Relaxed structures from a DFT study of the reaction SiH2Cl2(g) → SiH2Cl* + Cl* (dissociative adsorption; the two halves go to facing atoms of two dimer rows) at whichever two nearby dimer atoms give the lowest path (bare Ge and bare Ge) on clean Ge(001)-2×1, strained by −3.0% in its plane

They can include metastable forms and reference structures, such as a clean host or a free molecule. Learned potentials proposed many of the starting structures, and made any amorphous part.

A slab (Cl2Ge112H34Si), relaxed in r2SCAN+rVV10 with the first 64 atoms held:
149
Lattice="15.5209 0 0 0 15.5209 0 0 0 27.5" pbc="T T F"
H 1.94 0.792 6
H 5.82 0.792 6
H 9.701 0.792 6
H 13.581 0.792 6
H 1.94 3.088 6
H 5.82 3.088 6
H 9.701 3.088 6
H 13.581 3.088 6
H 1.94 4.672 6
H 5.82 4.672 6
H 9.701 4.672 6
H 13.581 4.672 6
H 1.94 6.968 6
H 5.82 6.968 6
H 9.701 6.968 6
H 13.581 6.968 6
H 1.94 8.552 6
H 5.82 8.552 6
H 9.701 8.552 6
H 13.581 8.552 6
H 1.94 10.849 6
H 5.82 10.849 6
H 9.701 10.849 6
H 13.581 10.849 6
H 1.94 12.433 6
H 5.82 12.433 6
H 9.701 12.433 6
H 13.581 12.433 6
H 1.94 14.729 6
H 5.82 14.729 6
H 9.701 14.729 6
H 13.581 14.729 6
Ge 1.94 1.94 7.026
Ge 5.82 1.94 7.026
Ge 9.701 1.94 7.026
Ge 13.581 1.94 7.026
Ge 1.94 5.82 7.026
Ge 5.82 5.82 7.026
Ge 9.701 5.82 7.026
Ge 13.581 5.82 7.026
Ge 1.94 9.701 7.026
Ge 5.82 9.701 7.026
Ge 9.701 9.701 7.026
Ge 13.581 9.701 7.026
Ge 1.94 13.581 7.026
Ge 5.82 13.581 7.026
Ge 9.701 13.581 7.026
Ge 13.581 13.581 7.026
Ge 0 1.94 8.47
Ge 3.88 1.94 8.47
Ge 7.76 1.94 8.47
Ge 11.641 1.94 8.47
Ge 0 5.82 8.47
Ge 3.88 5.82 8.47
Ge 7.76 5.82 8.47
Ge 11.641 5.82 8.47
Ge 0 9.701 8.47
Ge 3.88 9.701 8.47
Ge 7.76 9.701 8.47
Ge 11.641 9.701 8.47
Ge 0 13.581 8.47
Ge 3.88 13.581 8.47
Ge 7.76 13.581 8.47
Ge 11.641 13.581 8.47
Ge 3.938 0 9.914
Ge 7.748 0 9.906
Ge 11.699 -0.001 9.914
Ge 15.508 0 9.906
Ge 3.894 3.88 9.906
Ge 7.705 3.881 9.916
Ge 11.653 3.88 9.907
Ge 15.461 3.881 9.915
Ge 3.938 7.76 9.914
Ge 7.747 7.76 9.905
Ge 11.699 7.759 9.913
Ge 15.506 7.762 9.906
Ge 3.895 11.641 9.906
Ge 7.706 11.641 9.915
Ge 11.66 11.643 9.902
Ge 15.464 11.641 9.916
Ge 1.962 0.002 11.274
Ge 9.723 0 11.274
Ge 1.918 3.88 11.272
Ge 9.681 3.882 11.279
Ge 1.96 7.763 11.273
Ge 9.722 7.76 11.27
Ge 1.921 11.64 11.274
Ge 9.689 11.643 11.268
Ge 5.853 -0.001 11.434
Ge 13.613 -0.001 11.434
Ge 5.789 3.879 11.433
Ge 13.546 3.882 11.436
Ge 5.852 7.759 11.432
Ge 13.612 7.761 11.434
Ge 5.79 11.641 11.433
Ge 13.549 11.64 11.436
Ge 1.941 1.942 12.699
Ge 9.704 1.939 12.7
Ge 1.932 5.821 12.694
Ge 9.693 5.824 12.701
Ge 1.942 9.7 12.702
Ge 9.705 9.704 12.684
Ge 1.94 13.582 12.697
Ge 9.7 13.579 12.696
Ge 5.821 1.939 12.916
Ge 13.58 1.939 12.917
Ge 5.82 5.819 12.918
Ge 13.569 5.823 12.922
Ge 5.823 9.699 12.913
Ge 13.571 9.699 12.92
Ge 5.823 13.58 12.919
Ge 13.579 13.581 12.92
Ge 3.815 1.804 14.304
Ge 11.576 1.803 14.306
Ge 0.066 2.074 14.301
Ge 7.827 2.07 14.301
Ge 0.06 5.676 14.301
Ge 7.828 5.675 14.298
Ge 3.807 5.956 14.293
Ge 11.562 5.973 14.309
Ge 3.821 9.57 14.303
Ge 11.563 9.555 14.305
Ge 0.062 9.84 14.3
Ge 7.844 9.834 14.269
Ge 0.067 13.44 14.303
Ge 7.829 13.434 14.303
Ge 3.814 13.721 14.301
Ge 11.57 13.718 14.305
Ge 2.903 3.881 15.122
Ge 10.666 3.883 15.113
Ge 0.961 7.758 15.117
Ge 2.906 11.644 15.123
Ge 10.658 11.638 15.117
Ge 0.978 15.518 15.121
Ge 8.738 15.514 15.121
Ge 8.7 7.758 15.166
Ge 3.347 0.001 15.973
Ge 11.106 0 15.975
Ge 0.535 3.877 15.971
Ge 8.303 3.872 15.965
Ge 3.333 7.761 15.951
Ge 11.098 7.765 15.999
Ge 0.536 11.638 15.973
Ge 8.288 11.62 15.963
H 5.71 5.65 17.041
Cl 7.045 8.142 17.633
Si 6.012 6.454 18.239
H 4.83 6.914 18.981
Cl 7.204 5.379 19.492

A slab (Cl2Ge112H34Si), relaxed in r2SCAN+rVV10 with the first 64 atoms held:
149
Lattice="15.5209 0 0 0 15.5209 0 0 0 27.5" pbc="T T F"
H 1.94 0.792 6
H 5.82 0.792 6
H 9.701 0.792 6
H 13.581 0.792 6
H 1.94 3.088 6
H 5.82 3.088 6
H 9.701 3.088 6
H 13.581 3.088 6
H 1.94 4.672 6
H 5.82 4.672 6
H 9.701 4.672 6
H 13.581 4.672 6
H 1.94 6.968 6
H 5.82 6.968 6
H 9.701 6.968 6
H 13.581 6.968 6
H 1.94 8.552 6
H 5.82 8.552 6
H 9.701 8.552 6
H 13.581 8.552 6
H 1.94 10.849 6
H 5.82 10.849 6
H 9.701 10.849 6
H 13.581 10.849 6
H 1.94 12.433 6
H 5.82 12.433 6
H 9.701 12.433 6
H 13.581 12.433 6
H 1.94 14.729 6
H 5.82 14.729 6
H 9.701 14.729 6
H 13.581 14.729 6
Ge 1.94 1.94 7.026
Ge 5.82 1.94 7.026
Ge 9.701 1.94 7.026
Ge 13.581 1.94 7.026
Ge 1.94 5.82 7.026
Ge 5.82 5.82 7.026
Ge 9.701 5.82 7.026
Ge 13.581 5.82 7.026
Ge 1.94 9.701 7.026
Ge 5.82 9.701 7.026
Ge 9.701 9.701 7.026
Ge 13.581 9.701 7.026
Ge 1.94 13.581 7.026
Ge 5.82 13.581 7.026
Ge 9.701 13.581 7.026
Ge 13.581 13.581 7.026
Ge 0 1.94 8.47
Ge 3.88 1.94 8.47
Ge 7.76 1.94 8.47
Ge 11.641 1.94 8.47
Ge 0 5.82 8.47
Ge 3.88 5.82 8.47
Ge 7.76 5.82 8.47
Ge 11.641 5.82 8.47
Ge 0 9.701 8.47
Ge 3.88 9.701 8.47
Ge 7.76 9.701 8.47
Ge 11.641 9.701 8.47
Ge 0 13.581 8.47
Ge 3.88 13.581 8.47
Ge 7.76 13.581 8.47
Ge 11.641 13.581 8.47
Ge 3.938 0 9.915
Ge 7.748 0.001 9.906
Ge 11.701 0 9.915
Ge 15.507 0.002 9.904
Ge 3.893 3.88 9.907
Ge 7.701 3.88 9.915
Ge 11.652 3.879 9.906
Ge 15.461 3.88 9.914
Ge 3.938 7.761 9.916
Ge 7.748 7.761 9.906
Ge 11.7 7.761 9.915
Ge 15.508 7.76 9.905
Ge 3.894 11.64 9.906
Ge 7.703 11.64 9.915
Ge 11.654 11.641 9.905
Ge 15.463 11.64 9.913
Ge 1.958 0.003 11.271
Ge 9.723 0.003 11.272
Ge 1.917 3.878 11.274
Ge 9.677 3.881 11.275
Ge 1.959 7.764 11.274
Ge 9.722 7.764 11.274
Ge 1.919 11.639 11.271
Ge 9.68 11.643 11.273
Ge 13.616 -0.001 11.435
Ge 5.787 3.879 11.436
Ge 13.546 3.878 11.433
Ge 5.854 7.761 11.435
Ge 13.615 7.761 11.434
Ge 5.789 11.639 11.435
Ge 13.549 11.642 11.432
Ge 5.854 15.519 11.434
Ge 1.943 1.94 12.702
Ge 9.701 1.942 12.7
Ge 1.935 5.82 12.694
Ge 9.698 5.823 12.698
Ge 1.946 9.701 12.7
Ge 9.703 9.705 12.701
Ge 1.942 13.584 12.687
Ge 9.705 13.584 12.696
Ge 5.821 1.938 12.919
Ge 13.582 1.939 12.919
Ge 5.82 5.821 12.921
Ge 13.576 5.818 12.916
Ge 5.826 9.699 12.923
Ge 13.587 9.703 12.915
Ge 5.825 13.579 12.918
Ge 13.592 13.58 12.92
Ge 3.817 1.789 14.309
Ge 11.575 1.805 14.305
Ge 0.069 2.071 14.306
Ge 7.828 2.081 14.305
Ge 0.061 5.671 14.298
Ge 7.828 5.687 14.306
Ge 3.807 5.945 14.298
Ge 11.57 5.962 14.303
Ge 3.812 9.549 14.297
Ge 11.581 9.565 14.301
Ge 0.071 9.848 14.303
Ge 7.832 9.847 14.307
Ge 0.08 13.429 14.305
Ge 7.833 13.446 14.301
Ge 3.804 13.71 14.278
Ge 11.581 13.726 14.297
Ge 8.74 0.004 15.12
Ge 2.902 3.867 15.122
Ge 10.662 3.883 15.121
Ge 0.959 7.756 15.101
Ge 8.738 7.767 15.123
Ge 10.676 11.646 15.111
Ge 0.984 15.512 15.119
Ge 2.934 11.63 15.154
Ge 11.109 0.001 15.973
Ge 0.533 3.876 15.972
Ge 8.294 3.883 15.974
Ge 3.318 7.746 15.956
Ge 11.109 7.765 15.973
Ge 0.543 11.636 15.992
Ge 8.313 11.65 15.971
Ge 3.352 15.497 15.968
Cl 4.648 11.876 17.638
Cl 6.331 8.968 17.876
Si 4.922 10.156 18.745
H 3.636 9.444 18.79
H 5.42 10.581 20.063

A slab (Cl2Ge112H34Si), relaxed in r2SCAN+rVV10 with the first 64 atoms held:
149
Lattice="15.5209 0 0 0 15.5209 0 0 0 27.5" pbc="T T F"
H 1.94 0.792 6
H 5.82 0.792 6
H 9.701 0.792 6
H 13.581 0.792 6
H 1.94 3.088 6
H 5.82 3.088 6
H 9.701 3.088 6
H 13.581 3.088 6
H 1.94 4.672 6
H 5.82 4.672 6
H 9.701 4.672 6
H 13.581 4.672 6
H 1.94 6.968 6
H 5.82 6.968 6
H 9.701 6.968 6
H 13.581 6.968 6
H 1.94 8.552 6
H 5.82 8.552 6
H 9.701 8.552 6
H 13.581 8.552 6
H 1.94 10.849 6
H 5.82 10.849 6
H 9.701 10.849 6
H 13.581 10.849 6
H 1.94 12.433 6
H 5.82 12.433 6
H 9.701 12.433 6
H 13.581 12.433 6
H 1.94 14.729 6
H 5.82 14.729 6
H 9.701 14.729 6
H 13.581 14.729 6
Ge 1.94 1.94 7.026
Ge 5.82 1.94 7.026
Ge 9.701 1.94 7.026
Ge 13.581 1.94 7.026
Ge 1.94 5.82 7.026
Ge 5.82 5.82 7.026
Ge 9.701 5.82 7.026
Ge 13.581 5.82 7.026
Ge 1.94 9.701 7.026
Ge 5.82 9.701 7.026
Ge 9.701 9.701 7.026
Ge 13.581 9.701 7.026
Ge 1.94 13.581 7.026
Ge 5.82 13.581 7.026
Ge 9.701 13.581 7.026
Ge 13.581 13.581 7.026
Ge 0 1.94 8.47
Ge 3.88 1.94 8.47
Ge 7.76 1.94 8.47
Ge 11.641 1.94 8.47
Ge 0 5.82 8.47
Ge 3.88 5.82 8.47
Ge 7.76 5.82 8.47
Ge 11.641 5.82 8.47
Ge 0 9.701 8.47
Ge 3.88 9.701 8.47
Ge 7.76 9.701 8.47
Ge 11.641 9.701 8.47
Ge 0 13.581 8.47
Ge 3.88 13.581 8.47
Ge 7.76 13.581 8.47
Ge 11.641 13.581 8.47
Ge 3.941 0 9.916
Ge 7.749 0 9.907
Ge 11.698 0 9.915
Ge 15.507 0.001 9.908
Ge 3.899 3.881 9.91
Ge 7.704 3.881 9.917
Ge 11.649 3.878 9.902
Ge 15.463 3.878 9.91
Ge 3.94 7.76 9.917
Ge 7.747 7.761 9.907
Ge 11.693 7.76 9.914
Ge 15.504 7.761 9.903
Ge 3.899 11.639 9.91
Ge 7.704 11.641 9.917
Ge 11.649 11.642 9.902
Ge 15.463 11.643 9.91
Ge 1.963 0.001 11.275
Ge 9.722 0 11.278
Ge 1.918 3.877 11.269
Ge 9.681 3.882 11.277
Ge 1.957 7.762 11.268
Ge 9.719 7.761 11.277
Ge 1.918 11.642 11.269
Ge 9.681 11.635 11.278
Ge 5.855 0 11.437
Ge 13.612 0 11.436
Ge 5.793 3.887 11.444
Ge 13.546 3.871 11.42
Ge 5.855 7.761 11.44
Ge 13.61 7.761 11.427
Ge 5.794 11.635 11.445
Ge 13.546 11.651 11.42
Ge 1.941 1.942 12.701
Ge 9.699 1.941 12.703
Ge 1.928 5.82 12.688
Ge 9.689 5.819 12.698
Ge 1.929 9.701 12.692
Ge 9.688 9.699 12.702
Ge 1.941 13.579 12.697
Ge 9.7 13.578 12.7
Ge 5.825 1.941 12.922
Ge 13.575 1.941 12.917
Ge 5.834 5.827 12.937
Ge 13.565 5.808 12.894
Ge 5.834 9.694 12.936
Ge 13.565 9.714 12.892
Ge 5.825 13.58 12.925
Ge 13.575 13.581 12.919
Ge 3.816 1.802 14.306
Ge 11.57 1.807 14.308
Ge 0.063 2.075 14.301
Ge 7.829 2.081 14.313
Ge 0.042 5.654 14.281
Ge 7.854 5.692 14.318
Ge 3.798 5.948 14.284
Ge 11.574 5.964 14.284
Ge 3.801 9.576 14.287
Ge 11.576 9.562 14.284
Ge 7.852 9.827 14.322
Ge 0.041 9.865 14.282
Ge 0.065 13.443 14.299
Ge 7.832 13.437 14.312
Ge 3.814 13.724 14.304
Ge 11.569 13.718 14.307
Ge 0.975 -0.001 15.119
Ge 8.741 -0.001 15.124
Ge 2.898 3.876 15.123
Ge 10.664 3.89 15.121
Ge 0.875 7.759 15.081
Ge 2.899 11.649 15.123
Ge 10.666 11.635 15.121
Ge 8.749 7.759 15.258
Ge 3.231 7.761 15.889
Ge 3.343 0.001 15.974
Ge 11.11 0.002 15.975
Ge 0.526 3.877 15.972
Ge 8.299 3.885 15.983
Ge 11.185 7.763 15.966
Ge 0.527 11.642 15.972
Ge 8.3 11.635 15.984
H 5.768 6.494 16.718
H 5.761 9.03 16.76
Si 5.935 7.751 17.463
Cl 8.026 7.748 17.835
Cl 5.069 7.717 19.299

A slab (Cl2Ge112H36Si), relaxed in r2SCAN+rVV10 with the first 64 atoms held:
151
Lattice="15.5209 0 0 0 15.5209 0 0 0 27.5" pbc="T T F"
H 1.94 0.792 6
H 5.82 0.792 6
H 9.701 0.792 6
H 13.581 0.792 6
H 1.94 3.088 6
H 5.82 3.088 6
H 9.701 3.088 6
H 13.581 3.088 6
H 1.94 4.672 6
H 5.82 4.672 6
H 9.701 4.672 6
H 13.581 4.672 6
H 1.94 6.968 6
H 5.82 6.968 6
H 9.701 6.968 6
H 13.581 6.968 6
H 1.94 8.552 6
H 5.82 8.552 6
H 9.701 8.552 6
H 13.581 8.552 6
H 1.94 10.849 6
H 5.82 10.849 6
H 9.701 10.849 6
H 13.581 10.849 6
H 1.94 12.433 6
H 5.82 12.433 6
H 9.701 12.433 6
H 13.581 12.433 6
H 1.94 14.729 6
H 5.82 14.729 6
H 9.701 14.729 6
H 13.581 14.729 6
Ge 1.94 1.94 7.026
Ge 5.82 1.94 7.026
Ge 9.701 1.94 7.026
Ge 13.581 1.94 7.026
Ge 1.94 5.82 7.026
Ge 5.82 5.82 7.026
Ge 9.701 5.82 7.026
Ge 13.581 5.82 7.026
Ge 1.94 9.701 7.026
Ge 5.82 9.701 7.026
Ge 9.701 9.701 7.026
Ge 13.581 9.701 7.026
Ge 1.94 13.581 7.026
Ge 5.82 13.581 7.026
Ge 9.701 13.581 7.026
Ge 13.581 13.581 7.026
Ge 0 1.94 8.47
Ge 3.88 1.94 8.47
Ge 7.76 1.94 8.47
Ge 11.641 1.94 8.47
Ge 0 5.82 8.47
Ge 3.88 5.82 8.47
Ge 7.76 5.82 8.47
Ge 11.641 5.82 8.47
Ge 0 9.701 8.47
Ge 3.88 9.701 8.47
Ge 7.76 9.701 8.47
Ge 11.641 9.701 8.47
Ge 0 13.581 8.47
Ge 3.88 13.581 8.47
Ge 7.76 13.581 8.47
Ge 11.641 13.581 8.47
Ge 3.935 0.001 9.92
Ge 7.747 0.001 9.914
Ge 11.7 0 9.919
Ge 15.514 0.003 9.916
Ge 3.896 3.876 9.901
Ge 7.71 3.876 9.911
Ge 11.656 3.877 9.902
Ge 15.467 3.873 9.906
Ge 3.923 7.761 9.912
Ge 7.738 7.762 9.905
Ge 11.684 7.76 9.914
Ge 15.493 7.766 9.901
Ge 3.899 11.643 9.903
Ge 7.709 11.641 9.916
Ge 11.662 11.642 9.903
Ge 15.479 11.642 9.915
Ge 1.967 0.016 11.299
Ge 9.725 -0.001 11.286
Ge 1.921 3.877 11.26
Ge 9.686 3.88 11.272
Ge 1.942 7.778 11.264
Ge 9.708 7.758 11.276
Ge 1.935 11.638 11.28
Ge 9.69 11.635 11.27
Ge 5.848 -0.001 11.445
Ge 13.613 0.003 11.444
Ge 5.792 3.871 11.424
Ge 13.553 3.873 11.422
Ge 5.837 7.76 11.428
Ge 13.595 7.761 11.431
Ge 5.789 11.64 11.434
Ge 13.559 11.647 11.425
Ge 1.862 5.822 12.638
Ge 9.699 1.946 12.708
Ge 1.95 1.965 12.727
Ge 9.654 5.812 12.685
Ge 1.916 9.706 12.701
Ge 9.665 9.703 12.685
Ge 1.934 13.58 12.702
Ge 9.696 13.57 12.702
Ge 5.815 1.943 12.929
Ge 13.588 1.948 12.928
Ge 5.839 5.811 12.897
Ge 13.603 5.807 12.9
Ge 5.837 9.7 12.919
Ge 13.613 9.713 12.905
Ge 5.816 13.575 12.928
Ge 13.58 13.578 12.924
Ge 3.76 5.843 14.149
Ge 11.566 5.831 14.231
Ge 11.575 9.682 14.237
Ge 3.821 1.804 14.343
Ge 11.577 1.796 14.315
Ge 0.07 2.095 14.325
Ge 7.823 2.081 14.314
Ge 0.082 5.7 14.284
Ge 7.833 5.679 14.299
Ge 3.812 9.659 14.289
Ge 0.093 9.807 14.299
Ge 7.845 9.835 14.298
Ge 0.065 13.448 14.314
Ge 7.826 13.439 14.311
Ge 3.803 13.719 14.311
Ge 11.569 13.723 14.31
Ge 0.979 0.009 15.126
Ge 8.737 0.001 15.122
Ge 10.598 3.83 15.162
Ge 2.878 3.864 15.199
Ge 2.838 11.681 15.172
Ge 10.602 11.685 15.161
Ge 8.406 7.755 15.427
Ge 0.597 7.748 15.472
Ge 3.082 7.705 15.547
Ge 10.888 7.755 15.537
Ge 0.479 3.916 15.994
Ge 8.226 3.888 16.002
Ge 0.465 11.625 15.979
Ge 8.232 11.631 15.997
Ge 3.345 15.512 15.986
Ge 11.105 15.519 15.977
H 0.104 7.741 16.931
H 11.452 7.753 16.963
Cl 7.696 7.741 17.508
Cl 4.397 5.2 17.771
Si 3.789 7.196 17.765
H 4.91 8 18.289
H 2.627 7.269 18.681

A slab (Cl2Ge112H34Si), relaxed in r2SCAN+rVV10 with the first 64 atoms held:
149
Lattice="15.5209 0 0 0 15.5209 0 0 0 27.5" pbc="T T F"
H 1.94 0.792 6
H 5.82 0.792 6
H 9.701 0.792 6
H 13.581 0.792 6
H 1.94 3.088 6
H 5.82 3.088 6
H 9.701 3.088 6
H 13.581 3.088 6
H 1.94 4.672 6
H 5.82 4.672 6
H 9.701 4.672 6
H 13.581 4.672 6
H 1.94 6.968 6
H 5.82 6.968 6
H 9.701 6.968 6
H 13.581 6.968 6
H 1.94 8.552 6
H 5.82 8.552 6
H 9.701 8.552 6
H 13.581 8.552 6
H 1.94 10.849 6
H 5.82 10.849 6
H 9.701 10.849 6
H 13.581 10.849 6
H 1.94 12.433 6
H 5.82 12.433 6
H 9.701 12.433 6
H 13.581 12.433 6
H 1.94 14.729 6
H 5.82 14.729 6
H 9.701 14.729 6
H 13.581 14.729 6
Ge 1.94 1.94 7.026
Ge 5.82 1.94 7.026
Ge 9.701 1.94 7.026
Ge 13.581 1.94 7.026
Ge 1.94 5.82 7.026
Ge 5.82 5.82 7.026
Ge 9.701 5.82 7.026
Ge 13.581 5.82 7.026
Ge 1.94 9.701 7.026
Ge 5.82 9.701 7.026
Ge 9.701 9.701 7.026
Ge 13.581 9.701 7.026
Ge 1.94 13.581 7.026
Ge 5.82 13.581 7.026
Ge 9.701 13.581 7.026
Ge 13.581 13.581 7.026
Ge 0 1.94 8.47
Ge 3.88 1.94 8.47
Ge 7.76 1.94 8.47
Ge 11.641 1.94 8.47
Ge 0 5.82 8.47
Ge 3.88 5.82 8.47
Ge 7.76 5.82 8.47
Ge 11.641 5.82 8.47
Ge 0 9.701 8.47
Ge 3.88 9.701 8.47
Ge 7.76 9.701 8.47
Ge 11.641 9.701 8.47
Ge 0 13.581 8.47
Ge 3.88 13.581 8.47
Ge 7.76 13.581 8.47
Ge 11.641 13.581 8.47
Ge 3.936 0.001 9.919
Ge 7.745 0.001 9.913
Ge 11.699 0.001 9.917
Ge 15.513 0.003 9.914
Ge 3.895 3.876 9.9
Ge 7.711 3.877 9.912
Ge 11.654 3.878 9.902
Ge 15.468 3.873 9.906
Ge 3.923 7.761 9.915
Ge 7.738 7.763 9.907
Ge 11.686 7.76 9.915
Ge 15.494 7.767 9.902
Ge 3.898 11.642 9.903
Ge 7.71 11.64 9.916
Ge 11.66 11.642 9.903
Ge 15.481 11.641 9.916
Ge 1.966 0.017 11.293
Ge 9.723 0 11.282
Ge 1.921 3.877 11.263
Ge 9.688 3.881 11.276
Ge 1.941 7.781 11.271
Ge 9.71 7.759 11.279
Ge 1.936 11.636 11.285
Ge 9.692 11.636 11.275
Ge 13.612 0.003 11.441
Ge 5.792 3.866 11.42
Ge 13.552 3.868 11.42
Ge 5.837 7.76 11.433
Ge 13.597 7.761 11.432
Ge 5.788 11.642 11.431
Ge 13.558 11.651 11.422
Ge 5.847 15.518 11.445
Ge 1.866 5.827 12.645
Ge 9.7 1.944 12.706
Ge 1.952 1.963 12.725
Ge 9.64 5.819 12.695
Ge 1.929 9.702 12.72
Ge 9.657 9.699 12.695
Ge 1.934 13.584 12.697
Ge 9.695 13.575 12.701
Ge 5.816 1.941 12.93
Ge 13.587 1.945 12.927
Ge 5.836 5.803 12.894
Ge 13.601 5.804 12.896
Ge 5.834 9.705 12.919
Ge 13.612 9.715 12.901
Ge 5.816 13.574 12.929
Ge 13.579 13.581 12.923
Ge 3.765 5.835 14.154
Ge 11.573 5.842 14.237
Ge 11.585 9.669 14.247
Ge 3.821 1.797 14.343
Ge 11.576 1.792 14.313
Ge 0.071 2.092 14.32
Ge 7.826 2.079 14.312
Ge 0.07 5.692 14.289
Ge 7.819 5.668 14.306
Ge 3.826 9.653 14.314
Ge 0.082 9.819 14.304
Ge 7.836 9.843 14.303
Ge 7.826 13.437 14.312
Ge 0.067 13.455 14.306
Ge 3.8 13.714 14.307
Ge 11.568 13.725 14.308
Ge 0.983 0.01 15.126
Ge 10.604 3.831 15.15
Ge 10.61 11.681 15.15
Ge 8.738 15.519 15.122
Ge 2.877 3.856 15.198
Ge 2.837 11.677 15.173
Ge 8.373 7.754 15.425
Ge 0.575 7.75 15.484
Ge 3.073 7.695 15.552
Ge 10.883 7.753 15.57
Ge 0.477 3.906 15.993
Ge 8.235 3.88 16.004
Ge 0.464 11.638 15.976
Ge 8.243 11.634 16
Ge 3.347 15.505 15.988
Ge 11.105 15.517 15.978
Cl 7.614 7.744 17.488
Cl 4.394 5.168 17.757
Si 3.755 7.156 17.774
H 4.849 7.967 18.344
H 2.571 7.187 18.664

A slab (Cl2Ge112H34Si), relaxed in r2SCAN+rVV10 with the first 64 atoms held:
149
Lattice="15.5209 0 0 0 15.5209 0 0 0 27.5" pbc="T T F"
H 1.94 0.792 6
H 5.82 0.792 6
H 9.701 0.792 6
H 13.581 0.792 6
H 1.94 3.088 6
H 5.82 3.088 6
H 9.701 3.088 6
H 13.581 3.088 6
H 1.94 4.672 6
H 5.82 4.672 6
H 9.701 4.672 6
H 13.581 4.672 6
H 1.94 6.968 6
H 5.82 6.968 6
H 9.701 6.968 6
H 13.581 6.968 6
H 1.94 8.552 6
H 5.82 8.552 6
H 9.701 8.552 6
H 13.581 8.552 6
H 1.94 10.849 6
H 5.82 10.849 6
H 9.701 10.849 6
H 13.581 10.849 6
H 1.94 12.433 6
H 5.82 12.433 6
H 9.701 12.433 6
H 13.581 12.433 6
H 1.94 14.729 6
H 5.82 14.729 6
H 9.701 14.729 6
H 13.581 14.729 6
Ge 1.94 1.94 7.026
Ge 5.82 1.94 7.026
Ge 9.701 1.94 7.026
Ge 13.581 1.94 7.026
Ge 1.94 5.82 7.026
Ge 5.82 5.82 7.026
Ge 9.701 5.82 7.026
Ge 13.581 5.82 7.026
Ge 1.94 9.701 7.026
Ge 5.82 9.701 7.026
Ge 9.701 9.701 7.026
Ge 13.581 9.701 7.026
Ge 1.94 13.581 7.026
Ge 5.82 13.581 7.026
Ge 9.701 13.581 7.026
Ge 13.581 13.581 7.026
Ge 0 1.94 8.47
Ge 3.88 1.94 8.47
Ge 7.76 1.94 8.47
Ge 11.641 1.94 8.47
Ge 0 5.82 8.47
Ge 3.88 5.82 8.47
Ge 7.76 5.82 8.47
Ge 11.641 5.82 8.47
Ge 0 9.701 8.47
Ge 3.88 9.701 8.47
Ge 7.76 9.701 8.47
Ge 11.641 9.701 8.47
Ge 0 13.581 8.47
Ge 3.88 13.581 8.47
Ge 7.76 13.581 8.47
Ge 11.641 13.581 8.47
Ge 3.936 -0.001 9.92
Ge 7.75 0.001 9.904
Ge 15.505 -0.001 9.912
Ge 3.895 3.881 9.909
Ge 7.711 3.883 9.918
Ge 11.657 3.878 9.899
Ge 15.468 3.881 9.919
Ge 3.934 7.762 9.921
Ge 7.737 7.759 9.897
Ge 11.687 7.759 9.915
Ge 15.504 7.762 9.912
Ge 3.895 11.639 9.912
Ge 7.714 11.643 9.915
Ge 11.66 11.641 9.902
Ge 15.464 11.64 9.922
Ge 11.692 15.519 9.92
Ge 1.959 -0.001 11.28
Ge 1.922 3.881 11.28
Ge 9.695 3.895 11.271
Ge 1.958 7.764 11.281
Ge 9.7 7.772 11.259
Ge 1.92 11.637 11.283
Ge 9.695 11.635 11.268
Ge 9.713 15.502 11.281
Ge 5.794 3.888 11.436
Ge 13.546 3.885 11.432
Ge 5.854 7.761 11.436
Ge 13.602 7.77 11.435
Ge 5.798 11.634 11.431
Ge 13.547 11.641 11.442
Ge 5.86 15.516 11.433
Ge 13.607 15.508 11.444
Ge 1.939 1.94 12.705
Ge 9.7 1.943 12.67
Ge 1.936 5.822 12.702
Ge 9.675 5.835 12.673
Ge 1.938 9.699 12.719
Ge 9.686 9.699 12.666
Ge 1.946 13.581 12.705
Ge 9.744 13.567 12.695
Ge 5.82 1.943 12.931
Ge 13.582 1.94 12.93
Ge 13.56 5.824 12.936
Ge 5.852 13.575 12.937
Ge 5.828 5.827 12.953
Ge 5.852 9.703 12.952
Ge 13.543 9.699 12.958
Ge 13.569 13.572 12.968
Ge 3.81 1.8 14.312
Ge 11.555 1.808 14.287
Ge 0.069 2.077 14.314
Ge 7.844 2.087 14.287
Ge 0.062 5.692 14.302
Ge 7.867 5.743 14.285
Ge 3.803 5.963 14.313
Ge 11.533 6.024 14.281
Ge 3.828 9.549 14.311
Ge 11.491 9.615 14.264
Ge 0.052 9.847 14.315
Ge 7.888 9.8 14.28
Ge 0.079 13.434 14.319
Ge 7.878 13.365 14.289
Ge 11.541 13.625 14.324
Ge 3.826 13.713 14.299
Ge 2.893 3.882 15.133
Ge 10.582 3.908 15.12
Ge 0.978 7.769 15.129
Ge 2.918 11.632 15.119
Ge 0.985 15.515 15.138
Ge 8.817 15.495 15.108
Ge 8.623 7.771 15.538
Ge 10.854 11.612 15.606
Ge 0.524 3.886 15.985
Ge 8.259 3.911 16.01
Ge 3.345 7.762 16.001
Ge 11.11 7.805 16.036
Ge 0.561 11.636 15.997
Ge 3.356 15.513 15.984
Ge 11.137 15.505 16
Ge 8.348 11.594 16.058
H 13.32 10.406 17.273
Cl 7.493 7.764 17.429
Si 12.236 11.387 17.541
Cl 13.173 13.178 18.005
H 11.484 10.965 18.747
